Relaxed structures: Fm-3m CsF(110) on I-42d CuGaSe2(101)

4 cells of CsF(110) on 3 of CuGaSe2(101), with [1-11] along [1-3-1]; the film is strained by +4.0% and −0.3% in the plane and −0.8% along its normal. The learned potential PET-MAD placed the film on the substrate, for up to three pairs of terminations. DFT then relaxed up to 6 Å on each side of the interface, with the rest of the substrate held and the rest of the film rigid, and the same atoms of each slab alone.

The interface (36 Cs, 30 Cu, 36 F, 30 Ga and 60 Se atoms), relaxed in r2SCAN+rVV10:
192
Lattice="8.3915 6.1885 0 -8.3915 6.1885 0 0 0 57.6" pbc="T T F"
Se -1.78 1.667 7.227
Se -4.577 7.855 7.227
Se 1.018 7.855 7.227
Cu -0.081 0.382 7.918
Cu -2.878 6.571 7.918
Cu 2.717 6.571 7.918
Cu -0.322 2.949 8.513
Cu -3.119 9.137 8.513
Cu 2.475 9.137 8.513
Se -6.889 5.226 8.81
Se -1.294 5.226 8.81
Se 4.3 5.226 8.81
Ga -5.51 7.199 9.319
Ga 0.085 7.199 9.319
Ga 5.679 7.199 9.319
Se 1.42 2.841 10.064
Se -1.377 9.029 10.064
Se 4.217 9.029 10.064
Ga -2.793 4.752 10.66
Ga 2.802 4.752 10.66
Ga 0.004 10.941 10.66
Se -4.199 6.607 11.299
Se 1.395 6.607 11.299
Se 6.989 6.607 11.299
Cu -0.005 2.265 11.902
Cu -2.803 8.454 11.902
Cu 2.792 8.454 11.902
Se -1.377 4.126 12.526
Se 4.217 4.126 12.526
Se 1.42 10.314 12.526
Cu -5.594 5.989 13.149
Cu 0 5.989 13.149
Cu 5.594 5.989 13.149
Se 1.399 1.654 13.754
Se -1.399 7.842 13.754
Se 4.196 7.842 13.754
Ga -2.797 3.527 14.397
Ga 2.797 3.527 14.397
Ga 0 9.715 14.397
Se -4.217 5.39 15.021
Se 1.377 5.39 15.021
Se 6.971 5.39 15.021
Ga 0 1.065 15.645
Ga -2.797 7.253 15.645
Ga 2.797 7.253 15.645
Se -1.399 2.938 16.288
Se -4.196 9.126 16.288
Se 1.399 9.126 16.288
Cu -5.594 4.791 16.892
Cu 0 4.791 16.892
Cu 5.594 4.791 16.892
Se -6.971 6.654 17.516
Se -1.377 6.654 17.516
Se 4.217 6.654 17.516
Cu -2.797 2.329 18.14
Cu 2.797 2.329 18.14
Cu 0 8.518 18.14
Se -4.196 4.183 18.744
Se 1.399 4.183 18.744
Se -1.399 10.371 18.744
Ga -2.797 6.055 19.387
Ga 2.797 6.055 19.387
Ga 0 12.244 19.387
Se -1.42 1.73 20.011
Se -4.217 7.919 20.011
Se 1.377 7.919 20.011
Ga 0 3.593 20.635
Ga -2.797 9.782 20.635
Ga 2.797 9.782 20.635
Se -6.993 5.466 21.278
Se -1.399 5.466 21.278
Se 4.196 5.466 21.278
Cu -5.594 7.32 21.882
Cu 0 7.32 21.882
Cu 5.594 7.32 21.882
Se 1.42 2.994 22.506
Se -1.377 9.183 22.506
Se 4.217 9.183 22.506
Cu -2.797 4.858 23.13
Cu 2.797 4.858 23.13
Cu 0 11.046 23.13
Se -4.196 6.711 23.734
Se 1.399 6.711 23.734
Se 6.993 6.711 23.734
Ga 0 2.396 24.378
Ga -2.797 8.584 24.378
Ga 2.797 8.584 24.378
Se -1.42 4.259 25.001
Se 4.174 4.259 25.001
Se 1.377 10.447 25.001
Ga -5.594 6.122 25.625
Ga 0 6.122 25.625
Ga 5.594 6.122 25.625
Se 1.393 1.796 26.274
Se -1.381 8.001 26.269
Se 4.205 8 26.255
Cu 2.791 3.648 26.911
Cu -2.808 3.674 26.862
Cu -0.008 9.882 26.913
Se -4.163 5.537 27.503
Se 1.394 5.516 27.493
Se 7.014 5.57 27.51
Cu 2.86 7.293 28.096
Cu 0.06 1.216 28.214
Cu -2.678 7.312 28.183
Se 1.52 9.231 28.638
Se -4.037 9.254 28.625
Se -1.387 3.081 28.682
Ga -5.523 4.957 29.435
Ga -0.007 4.953 29.411
Ga 5.599 5.058 29.441
Ga 2.396 2.665 29.847
Ga -0.372 8.891 29.98
Se -7.008 6.74 30.109
Se 4.105 6.806 30.052
Se -1.427 6.778 30.162
Ga -2.905 2.554 30.476
Se 1.394 4.249 31.201
Se -1.41 10.529 31.247
Se -4.241 4.327 31.32
F -1.963 2.053 31.948
Cs -3.849 7.601 33.362
Cs 0.261 1.216 33.599
Cs 0.316 7.083 33.644
Cs 4.445 6.756 33.677
F 4.41 4.043 33.938
F 0.33 9.944 33.895
F 0.26 4.202 34.12
F -1.928 7.117 35.505
F -5.888 7.151 35.501
F 6.555 7.204 35.641
Cs 2.395 10.315 35.629
Cs -1.919 4.075 35.697
F 2.41 7.242 35.671
Cs -1.752 10.252 35.718
Cs 2.374 4.045 35.875
Cs 0.29 0.989 37.748
Cs -3.909 7.187 37.742
Cs 0.265 7.194 37.739
F -3.944 4.1 37.8
F 0.163 4.09 37.794
Cs 4.479 7.188 37.803
F 0.368 10.302 37.76
F 4.518 4.093 37.879
Cs -1.819 4.097 39.861
Cs 2.377 4.097 39.861
F -6.014 7.191 39.861
F -1.819 7.191 39.861
F 2.377 7.191 39.861
F 6.573 7.191 39.861
Cs -1.818 10.285 39.861
Cs 2.377 10.285 39.861
Cs 0.279 1.003 41.949
F -3.916 4.097 41.949
F 0.279 4.097 41.949
F 4.475 4.097 41.949
Cs -3.916 7.191 41.949
Cs 0.279 7.191 41.949
Cs 4.475 7.191 41.949
F 0.279 10.285 41.949
Cs -1.819 4.097 44.036
Cs 2.377 4.097 44.036
F -6.014 7.191 44.036
F -1.819 7.191 44.036
F 2.377 7.191 44.036
F 6.573 7.191 44.036
Cs -1.818 10.285 44.036
Cs 2.377 10.285 44.036
Cs 0.272 1.004 46.15
F -3.913 4.096 46.088
F 0.283 4.096 46.088
F 4.479 4.096 46.088
Cs -3.924 7.192 46.15
Cs 0.272 7.192 46.15
Cs 4.468 7.192 46.15
F 0.283 10.284 46.088
Cs -1.807 4.104 48.244
Cs 2.389 4.104 48.244
Cs -1.807 10.293 48.244
Cs 2.389 10.293 48.244
F -6.018 7.196 48.384
F -1.822 7.196 48.384
F 2.373 7.196 48.384
F 6.569 7.196 48.384
F -3.905 4.086 50.147
F 0.29 4.086 50.147
F 4.486 4.086 50.147
F 0.29 10.275 50.147
Cs 0.277 1.007 50.317
Cs -3.918 7.196 50.317
Cs 0.277 7.196 50.317
Cs 4.473 7.196 50.317

The strained slab of Fm-3m CsF(110) alone (36 Cs and 36 F atoms), relaxed in r2SCAN+rVV10:
72
Lattice="8.3915 6.1885 0 -8.3915 6.1885 0 0 0 30.24" pbc="T T F"
Cs 0.27 1.102 6.815
Cs -3.915 7.141 6.815
Cs 4.465 7.113 6.817
Cs 0.278 7.357 6.82
F 0.28 4.49 6.95
F -3.92 3.787 6.953
F 4.482 3.815 6.95
F 0.277 10.618 6.954
F -6.02 7.22 8.724
F -1.825 7.225 8.738
F 2.378 7.224 8.742
F 6.573 7.214 8.732
Cs -1.815 4.13 8.818
Cs 2.371 4.127 8.824
Cs -1.821 10.31 8.844
Cs 2.384 10.313 8.836
Cs 0.279 0.975 10.942
Cs -3.919 7.249 10.944
Cs 0.28 7.154 10.943
Cs 4.476 7.257 10.939
F 0.279 4.022 10.98
F -3.911 4.196 10.983
F 4.473 4.197 10.983
F 0.281 10.215 10.983
Cs -1.818 4.102 13.034
Cs 2.378 4.102 13.034
F -6.014 7.196 13.034
F -1.818 7.196 13.034
F 2.378 7.196 13.034
F 6.573 7.196 13.034
Cs -1.818 10.29 13.034
Cs 2.378 10.29 13.034
Cs 0.28 1.007 15.121
F -3.916 4.102 15.121
F 0.28 4.102 15.121
F 4.475 4.102 15.121
Cs -3.916 7.196 15.121
Cs 0.28 7.196 15.121
Cs 4.475 7.196 15.121
F 0.28 10.29 15.121
Cs -1.818 4.102 17.209
Cs 2.378 4.102 17.209
F -6.014 7.196 17.209
F -1.818 7.196 17.209
F 2.378 7.196 17.209
F 6.573 7.196 17.209
Cs -1.818 10.29 17.209
Cs 2.378 10.29 17.209
Cs 0.272 1.008 19.323
F -3.912 4.1 19.26
F 0.283 4.1 19.26
F 4.479 4.1 19.26
Cs -3.923 7.197 19.323
Cs 0.272 7.197 19.323
Cs 4.468 7.197 19.323
F 0.283 10.289 19.26
Cs -1.807 4.109 21.417
Cs 2.389 4.109 21.417
Cs -1.807 10.297 21.417
Cs 2.389 10.297 21.417
F -6.018 7.2 21.557
F -1.822 7.2 21.557
F 2.374 7.2 21.557
F 6.569 7.2 21.557
F -3.905 4.091 23.32
F 0.291 4.091 23.32
F 4.486 4.091 23.32
F 0.291 10.279 23.32
Cs 0.278 1.012 23.49
Cs -3.918 7.2 23.49
Cs 0.278 7.2 23.49
Cs 4.473 7.2 23.49

The interface (36 Cs, 30 Cu, 36 F, 30 Ga and 60 Se atoms), relaxed in r2SCAN+rVV10:
192
Lattice="8.3915 6.1885 0 -8.3915 6.1885 0 0 0 56" pbc="T T F"
Se -6.977 5.305 6.61
Se -1.382 5.305 6.61
Se 4.212 5.305 6.61
Se 1.314 2.914 7.621
Se -1.483 9.103 7.621
Se 4.111 9.103 7.621
Ga -5.987 7.027 7.799
Ga -0.393 7.027 7.799
Ga 5.201 7.027 7.799
Ga -2.809 4.657 8.395
Ga 2.785 4.657 8.395
Ga -0.012 10.845 8.395
Se -4.11 6.612 9.174
Se 1.484 6.612 9.174
Se 7.079 6.612 9.174
Cu 0.112 2.336 9.615
Cu -2.685 8.524 9.615
Cu 2.91 8.524 9.615
Se -1.396 4.105 10.312
Se 4.198 4.105 10.312
Se 1.401 10.294 10.312
Cu -5.627 5.978 10.928
Cu -0.032 5.978 10.928
Cu 5.562 5.978 10.928
Se 1.394 1.666 11.546
Se -1.404 7.855 11.546
Se 4.191 7.855 11.546
Ga -2.797 3.527 12.187
Ga 2.797 3.527 12.187
Ga 0 9.715 12.187
Se -4.217 5.39 12.811
Se 1.377 5.39 12.811
Se 6.971 5.39 12.811
Ga 0 1.065 13.434
Ga -2.797 7.253 13.434
Ga 2.797 7.253 13.434
Se -1.399 2.938 14.078
Se -4.196 9.126 14.078
Se 1.399 9.126 14.078
Cu -5.594 4.791 14.682
Cu 0 4.791 14.682
Cu 5.594 4.791 14.682
Se -6.971 6.654 15.306
Se -1.377 6.654 15.306
Se 4.217 6.654 15.306
Cu -2.797 2.329 15.93
Cu 2.797 2.329 15.93
Cu 0 8.518 15.93
Se -4.196 4.183 16.534
Se 1.399 4.183 16.534
Se -1.399 10.371 16.534
Ga -2.797 6.055 17.177
Ga 2.797 6.055 17.177
Ga 0 12.244 17.177
Se -1.42 1.73 17.801
Se -4.217 7.919 17.801
Se 1.377 7.919 17.801
Ga 0 3.593 18.425
Ga -2.797 9.782 18.425
Ga 2.797 9.782 18.425
Se -6.993 5.466 19.068
Se -1.399 5.466 19.068
Se 4.196 5.466 19.068
Cu -5.594 7.32 19.672
Cu 0 7.32 19.672
Cu 5.594 7.32 19.672
Se 1.42 2.994 20.296
Se -1.377 9.183 20.296
Se 4.217 9.183 20.296
Cu -2.797 4.858 20.92
Cu 2.797 4.858 20.92
Cu 0 11.046 20.92
Se -4.196 6.711 21.524
Se 1.399 6.711 21.524
Se 6.993 6.711 21.524
Ga 0 2.396 22.167
Ga -2.797 8.584 22.167
Ga 2.797 8.584 22.167
Se -1.42 4.259 22.791
Se 4.174 4.259 22.791
Se 1.377 10.447 22.791
Ga -5.594 6.122 23.415
Ga 0 6.122 23.415
Ga 5.594 6.122 23.415
Se 1.399 1.806 24.058
Se -1.399 7.995 24.058
Se 4.196 7.995 24.058
Cu -2.797 3.66 24.663
Cu 2.797 3.66 24.663
Cu 0 9.848 24.663
Se -4.174 5.523 25.286
Se 1.42 5.523 25.286
Se 7.014 5.523 25.286
Cu 0.005 1.188 25.91
Cu -2.803 7.384 25.909
Cu 2.82 7.362 25.922
Se -1.379 3.048 26.505
Se -4.211 9.23 26.515
Se 1.451 9.254 26.453
Ga 5.58 4.901 27.135
Ga -5.561 4.906 27.178
Ga 0.004 4.905 27.171
Se -6.967 6.802 27.746
Se -1.369 6.831 27.743
Se 4.246 6.825 27.766
Ga 0.115 8.678 28.363
Ga -2.675 2.481 28.476
Ga 2.845 2.478 28.465
Se -1.371 10.524 28.992
Se -4.096 4.399 29.059
Se 1.438 4.389 29.086
Cu -0.35 0.336 29.209
Cu 2.46 6.599 29.224
Cu -3.114 6.717 29.268
Se 1.143 8.113 30.394
Cu -2.656 9.226 30.435
Se -1.617 1.807 30.485
Se -4.594 8.002 30.533
Cu 3.224 9.077 30.511
Cu 0.326 3.041 30.611
F 4.096 8.84 32.283
F -2.188 9.741 32.294
Cs 4.571 5.852 32.384
F 0.799 2.918 32.536
Cs 0.399 11.174 32.454
Cs -3.573 5.339 32.652
Cs 0.536 5.794 32.826
F 0.65 8.531 33.438
Cs -1.404 2.458 34.509
Cs 2.762 2.47 34.531
F -5.657 5.623 34.581
F 6.851 5.764 34.635
F -1.604 5.533 34.717
F 2.771 5.532 34.679
Cs 2.85 8.705 34.901
Cs -1.601 8.777 34.864
F 0.656 2.53 36.613
Cs 0.625 11.833 36.703
F -3.4 2.507 36.82
Cs -3.596 5.599 36.826
Cs 0.62 5.597 36.771
Cs 4.833 5.604 36.774
F -3.699 8.666 36.844
F 0.622 8.745 36.887
Cs -1.474 2.519 38.875
Cs 2.722 2.519 38.875
F -5.67 5.613 38.875
F -1.474 5.613 38.875
F 2.721 5.613 38.875
F 6.917 5.613 38.875
Cs -1.474 8.707 38.875
Cs 2.721 8.707 38.875
F 0.624 2.519 40.963
Cs -3.572 5.613 40.963
Cs 0.624 5.613 40.963
Cs 4.819 5.613 40.963
F -3.572 8.707 40.963
F 0.624 8.707 40.963
F 4.819 8.707 40.963
Cs 0.624 11.802 40.963
Cs -1.474 2.519 43.05
Cs 2.722 2.519 43.05
F -5.67 5.613 43.05
F -1.474 5.613 43.05
F 2.721 5.613 43.05
F 6.917 5.613 43.05
Cs -1.474 8.707 43.05
Cs 2.721 8.707 43.05
F 0.627 2.518 45.102
F -3.568 8.706 45.102
F 0.627 8.706 45.102
F 4.823 8.706 45.102
Cs -3.579 5.614 45.164
Cs 0.616 5.614 45.164
Cs 4.812 5.614 45.164
Cs 0.616 11.803 45.164
Cs -1.462 2.526 47.259
Cs 2.733 2.526 47.259
Cs -1.463 8.715 47.259
Cs 2.733 8.715 47.259
F -5.674 5.618 47.398
F -1.478 5.618 47.398
F 2.718 5.618 47.398
F 6.914 5.618 47.398
F 0.635 2.508 49.161
F -3.561 8.697 49.161
F 0.635 8.697 49.161
F 4.83 8.697 49.161
Cs -3.574 5.618 49.331
Cs 0.622 5.618 49.331
Cs 4.817 5.618 49.331
Cs 0.621 11.806 49.331
